Relaxed structures from a DFT study of HCOO adsorbed on Rh(111) precovered with 11.9 F per nm²

They can include metastable forms and reference structures, such as a clean host or a free molecule. Learned potentials proposed many of the starting structures, and made any amorphous part.

A slab (CF12HO2Rh64), relaxed in rev-vdW-DF2 with the first 32 atoms held:
80
Lattice="10.7803 0 0 -5.3901 9.336 0 0 0 22.5" pbc="T T F"
Rh 0 1.556 6
Rh 2.695 1.556 6
Rh 5.39 1.556 6
Rh 8.085 1.556 6
Rh -1.347 3.89 6
Rh 1.347 3.89 6
Rh 4.043 3.89 6
Rh 6.738 3.89 6
Rh -2.695 6.224 6
Rh 0 6.224 6
Rh 2.695 6.224 6
Rh 5.39 6.224 6
Rh -4.043 8.558 6
Rh -1.348 8.558 6
Rh 1.348 8.558 6
Rh 4.043 8.558 6
Rh 1.347 0.778 8.2
Rh 4.043 0.778 8.2
Rh 6.738 0.778 8.2
Rh 9.433 0.778 8.2
Rh 0 3.112 8.2
Rh 2.695 3.112 8.2
Rh 5.39 3.112 8.2
Rh 8.085 3.112 8.2
Rh -1.347 5.446 8.2
Rh 1.347 5.446 8.2
Rh 4.043 5.446 8.2
Rh 6.738 5.446 8.2
Rh -2.695 7.78 8.2
Rh 0 7.78 8.2
Rh 2.695 7.78 8.2
Rh 5.39 7.78 8.2
Rh 9.422 2.338 10.336
Rh 2.659 0.02 10.419
Rh 5.363 0.003 10.385
Rh 8.063 0.018 10.391
Rh 10.75 0.015 10.397
Rh 4.01 2.338 10.416
Rh 6.723 2.32 10.361
Rh 1.316 2.361 10.402
Rh -2.688 4.672 10.359
Rh -0.015 4.695 10.375
Rh 2.67 4.69 10.403
Rh 5.375 4.675 10.428
Rh -1.368 7.018 10.373
Rh 1.329 7.022 10.39
Rh 4.014 7.02 10.415
Rh 6.719 7.021 10.413
Rh 5.394 1.537 12.525
Rh -0.024 1.576 12.499
Rh 8.032 1.569 12.531
Rh -1.353 3.929 12.501
Rh 1.341 3.934 12.527
Rh 6.767 3.865 12.492
Rh -2.673 6.189 12.511
Rh 1.322 8.582 12.524
Rh 2.729 1.533 12.567
Rh 4.111 3.864 12.588
Rh 2.705 6.222 12.615
Rh 5.473 6.163 12.587
Rh -0.04 6.27 12.559
Rh -4.011 8.52 12.571
Rh -1.344 8.541 12.551
Rh 4.019 8.533 12.55
F 1.637 0.615 14.124
F 9.485 0.71 14.067
F 3.126 2.811 14.139
F 7.798 3.027 14.117
F -0.071 3.216 14.081
F 4.926 4.913 14.202
F 1.974 5.102 14.17
F 3.458 7.317 14.169
F 6.001 7.495 14.168
F 5.443 1.649 14.419
F -2.77 5.824 14.401
F 1.398 8.739 14.42
O -0.181 6.452 14.581
O -1.375 8.383 14.575
C -0.783 7.415 15.142
H -0.794 7.412 16.244

A slab (CF12HO2Rh64), relaxed in rev-vdW-DF2 with the first 32 atoms held:
80
Lattice="10.7803 0 0 -5.3901 9.336 0 0 0 22.5" pbc="T T F"
Rh 0 1.556 6
Rh 2.695 1.556 6
Rh 5.39 1.556 6
Rh 8.085 1.556 6
Rh -1.347 3.89 6
Rh 1.347 3.89 6
Rh 4.043 3.89 6
Rh 6.738 3.89 6
Rh -2.695 6.224 6
Rh 0 6.224 6
Rh 2.695 6.224 6
Rh 5.39 6.224 6
Rh -4.043 8.558 6
Rh -1.348 8.558 6
Rh 1.348 8.558 6
Rh 4.043 8.558 6
Rh 1.347 0.778 8.2
Rh 4.043 0.778 8.2
Rh 6.738 0.778 8.2
Rh 9.433 0.778 8.2
Rh 0 3.112 8.2
Rh 2.695 3.112 8.2
Rh 5.39 3.112 8.2
Rh 8.085 3.112 8.2
Rh -1.347 5.446 8.2
Rh 1.347 5.446 8.2
Rh 4.043 5.446 8.2
Rh 6.738 5.446 8.2
Rh -2.695 7.78 8.2
Rh 0 7.78 8.2
Rh 2.695 7.78 8.2
Rh 5.39 7.78 8.2
Rh -1.347 2.335 10.338
Rh 5.368 9.335 10.347
Rh 2.656 0.024 10.41
Rh 5.351 0.018 10.415
Rh 8.053 0.01 10.374
Rh 6.699 2.349 10.405
Rh 1.34 2.358 10.354
Rh 4.008 2.359 10.415
Rh -0.023 4.686 10.379
Rh 2.67 4.69 10.4
Rh 5.347 4.693 10.415
Rh 8.051 4.691 10.401
Rh -1.382 7.027 10.419
Rh 1.311 7.007 10.377
Rh 4.008 7.015 10.391
Rh 6.698 7.022 10.41
Rh 8.148 1.548 12.505
Rh -0.018 1.57 12.484
Rh 2.685 1.59 12.546
Rh -1.313 3.836 12.505
Rh 1.301 3.917 12.522
Rh -0.009 6.198 12.527
Rh 1.375 8.542 12.547
Rh -4.084 8.556 12.536
Rh 4 8.599 12.507
Rh 5.476 1.515 12.587
Rh 6.797 3.85 12.565
Rh 4.037 3.901 12.601
Rh -2.656 6.172 12.576
Rh 5.37 6.222 12.594
Rh 2.651 6.258 12.562
Rh -1.3 8.556 12.573
F 1.317 0.815 14.062
F -2.297 7.599 14.109
F 4.573 0.438 14.166
F 8.976 2.646 14.166
F 3.362 2.737 14.156
F 6.15 2.657 14.18
F 4.716 5.046 14.178
F 7.49 5.041 14.175
F 5.924 7.424 14.157
F 1.002 3.735 14.393
F -0.189 6.104 14.428
F 3.988 9.133 14.365
O 2.566 6.462 14.584
O 1.405 8.409 14.576
C 1.979 7.434 15.145
H 1.974 7.433 16.248

A slab (CF12HO2Rh64), relaxed in rev-vdW-DF2 with the first 32 atoms held:
80
Lattice="10.7803 0 0 -5.3901 9.336 0 0 0 22.5" pbc="T T F"
Rh 0 1.556 6
Rh 2.695 1.556 6
Rh 5.39 1.556 6
Rh 8.085 1.556 6
Rh -1.347 3.89 6
Rh 1.347 3.89 6
Rh 4.043 3.89 6
Rh 6.738 3.89 6
Rh -2.695 6.224 6
Rh 0 6.224 6
Rh 2.695 6.224 6
Rh 5.39 6.224 6
Rh -4.043 8.558 6
Rh -1.348 8.558 6
Rh 1.348 8.558 6
Rh 4.043 8.558 6
Rh 1.347 0.778 8.2
Rh 4.043 0.778 8.2
Rh 6.738 0.778 8.2
Rh 9.433 0.778 8.2
Rh 0 3.112 8.2
Rh 2.695 3.112 8.2
Rh 5.39 3.112 8.2
Rh 8.085 3.112 8.2
Rh -1.347 5.446 8.2
Rh 1.347 5.446 8.2
Rh 4.043 5.446 8.2
Rh 6.738 5.446 8.2
Rh -2.695 7.78 8.2
Rh 0 7.78 8.2
Rh 2.695 7.78 8.2
Rh 5.39 7.78 8.2
Rh 9.423 2.341 10.335
Rh 2.659 0.021 10.419
Rh 5.365 0.01 10.373
Rh 8.054 0.001 10.377
Rh 10.74 0.014 10.402
Rh 4.015 2.341 10.412
Rh 6.736 2.325 10.358
Rh 1.318 2.352 10.397
Rh -2.691 4.687 10.361
Rh -0.028 4.678 10.39
Rh 2.665 4.684 10.415
Rh 5.376 4.678 10.428
Rh -1.365 7.024 10.385
Rh 1.32 7.008 10.39
Rh 4.01 7.013 10.404
Rh 6.717 7.028 10.416
Rh 8.048 1.542 12.502
Rh -0.029 1.566 12.5
Rh 5.429 1.553 12.511
Rh -1.384 3.928 12.528
Rh 6.772 3.876 12.492
Rh -2.678 6.228 12.524
Rh -0.035 6.234 12.523
Rh 4.001 8.54 12.529
Rh 2.742 1.545 12.572
Rh 4.135 3.848 12.586
Rh 1.356 3.922 12.55
Rh 2.7 6.215 12.616
Rh 5.446 6.177 12.587
Rh -4.005 8.539 12.569
Rh -1.332 8.561 12.551
Rh 1.287 8.569 12.559
F 1.64 0.602 14.128
F 9.316 0.78 14.08
F 0.083 3.098 14.068
F 8.012 3.381 14.113
F 5.865 7.555 14.139
F 3.243 2.727 14.167
F 4.948 4.944 14.201
F 2.127 5.018 14.17
F 3.304 7.407 14.171
F 5.69 1.82 14.401
F -2.753 6.121 14.418
F -0.135 6.09 14.42
O 1.059 8.601 14.581
O -1.211 8.668 14.574
C -0.076 8.64 15.142
H -0.08 8.649 16.244

A slab (CF12HO2Rh64), relaxed in rev-vdW-DF2 with the first 32 atoms held:
80
Lattice="10.7803 0 0 -5.3901 9.336 0 0 0 22.5" pbc="T T F"
Rh 0 1.556 6
Rh 2.695 1.556 6
Rh 5.39 1.556 6
Rh 8.085 1.556 6
Rh -1.347 3.89 6
Rh 1.347 3.89 6
Rh 4.043 3.89 6
Rh 6.738 3.89 6
Rh -2.695 6.224 6
Rh 0 6.224 6
Rh 2.695 6.224 6
Rh 5.39 6.224 6
Rh -4.043 8.558 6
Rh -1.348 8.558 6
Rh 1.348 8.558 6
Rh 4.043 8.558 6
Rh 1.347 0.778 8.2
Rh 4.043 0.778 8.2
Rh 6.738 0.778 8.2
Rh 9.433 0.778 8.2
Rh 0 3.112 8.2
Rh 2.695 3.112 8.2
Rh 5.39 3.112 8.2
Rh 8.085 3.112 8.2
Rh -1.347 5.446 8.2
Rh 1.347 5.446 8.2
Rh 4.043 5.446 8.2
Rh 6.738 5.446 8.2
Rh -2.695 7.78 8.2
Rh 0 7.78 8.2
Rh 2.695 7.78 8.2
Rh 5.39 7.78 8.2
Rh 4.044 2.339 10.341
Rh 0.035 0.018 10.421
Rh 2.721 0.017 10.399
Rh 5.407 0.021 10.395
Rh 8.108 0.002 10.385
Rh -1.316 2.337 10.415
Rh 6.744 2.319 10.362
Rh 1.374 2.363 10.401
Rh -2.679 4.673 10.428
Rh 0.023 4.694 10.403
Rh 2.703 4.697 10.373
Rh 5.378 4.67 10.358
Rh -4.024 7.019 10.411
Rh -1.322 7.022 10.412
Rh 1.36 7.026 10.394
Rh 4.058 7.016 10.373
Rh 8.081 1.539 12.522
Rh 2.708 1.58 12.506
Rh 5.436 1.576 12.536
Rh 1.352 3.942 12.532
Rh 4.044 3.93 12.499
Rh 6.71 3.867 12.492
Rh 5.37 6.187 12.508
Rh -1.326 8.531 12.547
Rh 1.374 8.589 12.525
Rh -0.04 1.528 12.566
Rh -1.416 3.862 12.584
Rh -2.779 6.159 12.591
Rh -0.012 6.228 12.614
Rh 2.735 6.27 12.559
Rh -4.076 8.507 12.57
Rh 4.037 8.538 12.551
F 1.115 0.642 14.112
F 4.016 0.724 14.065
F -0.421 2.803 14.141
F 5.707 3.034 14.123
F 2.79 3.246 14.092
F -2.228 4.905 14.207
F 0.711 5.102 14.173
F -0.767 7.317 14.172
F -3.314 7.492 14.175
F 8.034 1.647 14.416
F 5.445 5.831 14.399
F 1.29 8.745 14.42
O 2.86 6.458 14.582
O 4.063 8.385 14.574
C 3.468 7.419 15.142
H 3.483 7.416 16.244
